Relaxed crystal structures

MgBr2 (P42/mnm), relaxed in HSE06:
{"group": "P4_2/mnm", "cell": {"a": 6.431, "c": 3.928}, "sites": [["Mg", "2a", 0, 0, 0], ["Br", "4f", 0.3058, 0.3058, 0]]}

CaBr2 (P42/mnm), relaxed in HSE06:
{"group": "P4_2/mnm", "cell": {"a": 6.838, "c": 4.39}, "sites": [["Ca", "2a", 0, 0, 0], ["Br", "4f", 0.303, 0.303, 0]]}
